Relaxed point defects in Cu2ZnSiS4 (I-4)

Each is one defect in a periodic cell, named by the atoms that it adds and removes. Nearby atoms may have rearranged, and its site needn't be the most stable one. Unless it was free, the lattice is the bulk crystal's, which may come from another functional.

Zn in place of one Cu atom (Cu23S48Si12Zn13, charge +1), relaxed in r2SCAN:
96
Lattice="-7.894 -7.894 -5.1757 7.894 -7.894 -5.1757 5.2627 -5.2627 10.3514" pbc="T T T"
S 1.401 -14.415 -9.132
Zn 0.006 -13.151 -7.771
S 1.261 -11.762 -6.394
Si 0.033 -15.805 -5.151
Cu 2.655 -13.175 -5.166
Si -0.027 -10.504 -5.152
Si 5.263 -10.535 -5.18
S 4.001 -17.015 -3.945
S 1.27 -14.553 -3.936
S -1.266 -11.758 -3.942
S 4.002 -11.756 -3.941
S -3.993 -9.299 -3.948
S 1.263 -9.304 -3.945
S 6.526 -9.307 -3.94
S -1.257 -6.493 -3.947
S 3.993 -6.486 -3.943
Cu 2.637 -15.791 -2.586
Zn -0.002 -13.155 -2.568
Zn 5.271 -13.16 -2.586
Cu -2.633 -10.528 -2.583
Cu 2.634 -10.529 -2.588
Cu 7.895 -10.536 -2.588
Zn -5.221 -7.934 -2.55
Zn -0.003 -7.892 -2.58
Zn 5.227 -7.929 -2.615
Cu -2.619 -5.266 -2.592
Cu 2.622 -5.265 -2.588
S 1.408 -17.156 -1.229
S 3.855 -14.416 -1.234
S -3.857 -11.896 -1.233
S 1.405 -11.887 -1.229
S 6.663 -11.889 -1.228
S -1.403 -9.16 -1.233
S 3.857 -9.161 -1.227
S 9.12 -9.17 -1.229
S 6.643 -6.653 -1.222
S -3.847 -6.629 -1.235
S 1.403 -6.631 -1.23
S -1.402 -3.897 -1.234
S 3.849 -3.897 -1.234
Cu 5.27 -15.762 -0.008
Si -2.63 -13.157 0
Si 2.633 -13.148 0.002
Si 7.899 -13.15 -0.007
Cu 0 -10.523 0.004
Cu 5.261 -10.525 0.007
Si -2.621 -7.896 0.005
Si 2.629 -7.89 0.004
Cu 0.001 -5.262 0.002
Cu 5.246 -5.251 0.007
Si 2.623 -2.631 0.006
Cu -0.007 -0.019 0.001
S 3.867 -17.157 1.217
S 1.364 -14.381 1.227
S 6.632 -14.376 1.232
S -1.364 -11.931 1.23
S 3.894 -11.928 1.237
S 9.158 -11.929 1.234
S 1.369 -9.121 1.233
S 6.635 -9.114 1.229
S -1.364 -6.666 1.232
S 3.898 -6.666 1.234
S 1.371 -3.864 1.234
Zn 7.932 -15.75 2.551
Zn 2.59 -15.75 2.619
Cu -0.002 -13.158 2.587
Cu 5.265 -13.151 2.586
Cu 10.529 -13.161 2.582
Zn -2.626 -10.527 2.57
Zn 2.637 -10.517 2.587
Zn 7.892 -10.536 2.587
Cu 0.002 -7.892 2.583
Cu 5.262 -7.896 2.588
Zn 2.634 -5.266 2.592
S -1.228 -14.525 3.943
S 4.037 -14.515 3.943
S 9.299 -14.519 3.95
S 1.22 -11.784 3.942
S 6.489 -11.786 3.943
S 11.763 -11.795 3.941
S -1.235 -9.254 3.942
S 4.036 -9.26 3.944
S 1.225 -6.527 3.942
S 6.489 -6.53 3.942
Si 10.509 -10.554 5.15
Cu 7.886 -13.155 5.176
Cu 2.628 -13.145 5.178
Si 0.021 -10.492 5.151
Si 5.264 -10.52 5.176
Cu 2.638 -7.885 5.17
Cu 7.891 -7.894 5.176
Cu 2.64 -2.641 5.183
S 1.276 -9.299 6.406
S 6.528 -9.296 6.407
S 4.004 -6.49 6.408
Zn 5.263 -7.897 7.76

Cu in place of one Zn atom (Cu25S48Si12Zn11, charge -1), relaxed in r2SCAN:
96
Lattice="-7.894 -7.894 -5.1757 7.894 -7.894 -5.1757 5.2627 -5.2627 10.3514" pbc="T T T"
S 1.37 -14.384 -9.117
Cu -0.002 -13.158 -7.759
S -1.222 -14.525 -6.402
S 1.216 -11.788 -6.4
Si 0.029 -15.766 -5.15
Cu 2.611 -13.172 -5.162
Cu -2.616 -13.137 -5.169
Si 5.256 -10.527 -5.172
Cu -2.632 -7.895 -5.176
Cu 2.625 -7.896 -5.164
Cu 7.891 -7.893 -5.171
Si -0.034 -10.544 -5.148
S 4.001 -17.015 -3.94
S 1.234 -14.536 -3.927
S -1.242 -11.774 -3.926
S 3.997 -11.754 -3.946
S -4.003 -9.298 -3.944
S 1.26 -9.303 -3.941
S 6.52 -9.299 -3.941
S -1.26 -6.494 -3.941
S 4.004 -6.491 -3.939
Cu 2.612 -15.772 -2.613
Cu -0.002 -13.154 -2.588
Zn 5.242 -13.168 -2.58
Cu -2.617 -10.538 -2.605
Cu 2.621 -10.542 -2.574
Cu 7.893 -10.53 -2.59
Zn -5.269 -7.906 -2.579
Zn -0.003 -7.918 -2.585
Zn 5.273 -7.885 -2.57
Cu -2.633 -5.269 -2.587
Cu 2.628 -5.264 -2.588
S -1.385 -14.395 -1.256
S 1.383 -11.92 -1.253
S 1.407 -17.146 -1.229
S 3.846 -14.422 -1.229
S -3.855 -11.894 -1.228
S 6.661 -11.897 -1.236
S -1.406 -9.171 -1.224
S 3.854 -9.154 -1.235
S 9.117 -9.166 -1.235
S -3.861 -6.636 -1.23
S 1.398 -6.635 -1.233
S -1.407 -3.894 -1.234
S 3.856 -3.889 -1.237
Si 2.627 -18.41 0.001
Cu -0.017 -15.762 -0.013
Cu 5.255 -15.781 -0.001
Si 7.893 -13.152 0
Si 2.61 -13.123 -0.022
Cu 0.022 -10.553 -0.004
Cu 5.262 -10.517 0.005
Si -2.631 -7.902 -0.002
Si 2.635 -7.891 0.004
Cu -0.004 -5.265 0.003
Si 2.631 -2.631 0
S 3.891 -17.19 1.237
S 1.372 -14.38 1.226
S 6.637 -14.386 1.232
S -1.371 -11.938 1.228
S 3.901 -11.927 1.236
S 9.15 -11.925 1.237
S 1.373 -9.121 1.234
S 6.631 -9.115 1.23
S -1.374 -6.668 1.235
S 3.899 -6.666 1.229
S 1.371 -3.864 1.231
Zn 2.631 -15.768 2.59
Zn 7.876 -15.799 2.604
Cu 0 -13.161 2.581
Cu 5.266 -13.157 2.587
Cu 10.522 -13.157 2.589
Zn -2.631 -10.544 2.574
Zn 2.637 -10.533 2.584
Zn 7.889 -10.504 2.59
Cu 0 -7.898 2.588
Cu 5.269 -7.882 2.604
Zn 2.65 -5.259 2.591
S -1.23 -14.524 3.944
S 4.038 -14.518 3.94
S 9.293 -14.525 3.945
S 1.222 -11.789 3.944
S 6.494 -11.786 3.942
S 11.748 -11.787 3.947
S -1.236 -9.266 3.943
S 4.03 -9.263 3.948
S 1.226 -6.522 3.94
Si -0.003 -10.525 5.176
Si 5.262 -10.525 5.175
Cu 2.629 -7.891 5.184
Si 5.284 -5.294 5.15
Cu 2.635 -2.634 5.175
S 1.256 -9.298 6.413
S 6.524 -9.299 6.404
S 3.996 -6.49 6.415
Zn 5.261 -7.893 7.756

One Cu vacancy (Cu23S48Si12Zn12, charge -1), relaxed in r2SCAN:
95
Lattice="-7.894 -7.894 -5.1757 7.894 -7.894 -5.1757 5.2627 -5.2627 10.3514" pbc="T T T"
S 1.373 -14.377 -9.174
Cu 0.015 -13.17 -7.811
S -1.225 -14.534 -6.435
S 1.213 -11.793 -6.425
Cu 2.628 -18.41 -5.174
Cu -2.608 -13.177 -5.183
Cu 2.621 -13.166 -5.198
Si -5.255 -10.525 -5.204
Si 0 -10.529 -5.184
Si 5.261 -10.526 -5.151
Cu -2.637 -7.892 -5.175
S 1.256 -14.564 -3.957
S 3.975 -11.781 -3.952
S 6.526 -9.306 -3.999
S 4.007 -17.02 -3.933
S -1.256 -11.759 -3.943
S -3.991 -9.31 -3.945
S 1.259 -9.302 -3.946
S -1.26 -6.491 -3.942
S 3.991 -6.473 -3.95
Zn -5.291 -7.871 -2.651
Zn 5.287 -7.917 -2.661
Cu 2.628 -15.787 -2.596
Zn -0.002 -13.171 -2.586
Zn 5.261 -13.148 -2.591
Cu -2.628 -10.53 -2.589
Cu 2.632 -10.532 -2.589
Cu 7.88 -10.508 -2.629
Zn -0.003 -7.901 -2.585
Cu -2.635 -5.266 -2.583
Cu 2.63 -5.258 -2.59
S 3.864 -9.145 -1.253
S 1.375 -17.124 -1.228
S 3.853 -14.413 -1.234
S -3.855 -11.891 -1.223
S 1.395 -11.893 -1.229
S 6.678 -11.889 -1.244
S -1.405 -9.16 -1.227
S 9.126 -9.16 -1.249
S -3.868 -6.649 -1.245
S 1.401 -6.629 -1.233
S -1.415 -3.898 -1.231
S 3.883 -3.921 -1.229
Si 2.626 -18.411 -0.028
Cu 5.265 -15.785 -0.003
Si 2.627 -13.154 0.005
Si -2.633 -13.148 0.025
Si 7.899 -13.149 -0.002
Cu -0.006 -10.526 0.017
Cu 5.263 -10.521 -0.019
Si -2.641 -7.895 0.002
Si 2.64 -7.892 -0.013
Si 7.896 -7.897 -0.028
Cu -0.004 -5.256 0.005
S 3.885 -17.181 1.222
S 1.366 -14.368 1.246
S 6.64 -14.382 1.231
S 3.896 -11.921 1.226
S 9.157 -11.928 1.237
S 1.381 -9.116 1.227
S 6.634 -9.122 1.217
S -1.373 -6.669 1.232
S 3.901 -6.67 1.229
S 1.383 -3.863 1.227
S -1.377 -11.918 1.254
Zn 2.625 -15.802 2.584
Zn 7.906 -15.793 2.593
Cu -0.016 -13.163 2.619
Cu 5.263 -13.156 2.583
Cu 10.534 -13.132 2.623
Zn 2.632 -10.522 2.597
Zn 7.901 -10.513 2.591
Cu 0.008 -7.892 2.584
Cu 5.273 -7.896 2.584
Zn 2.641 -5.251 2.58
Zn -2.663 -10.544 2.658
S 4.032 -14.526 3.939
S 9.29 -14.531 3.949
S 1.235 -11.773 3.945
S 6.485 -11.779 3.941
S -1.211 -9.25 3.945
S 4.041 -9.255 3.946
S 1.236 -6.516 3.938
S -1.216 -14.521 3.995
S 11.74 -11.785 3.996
S 6.483 -6.521 3.955
Cu 7.893 -13.151 5.177
Si 0.005 -10.517 5.204
Si 5.265 -10.516 5.186
Cu 2.646 -7.873 5.182
Cu 7.882 -7.881 5.199
S 1.289 -9.273 6.408
S 6.51 -9.288 6.425
S 4.003 -6.482 6.428
Zn 5.287 -7.86 7.825
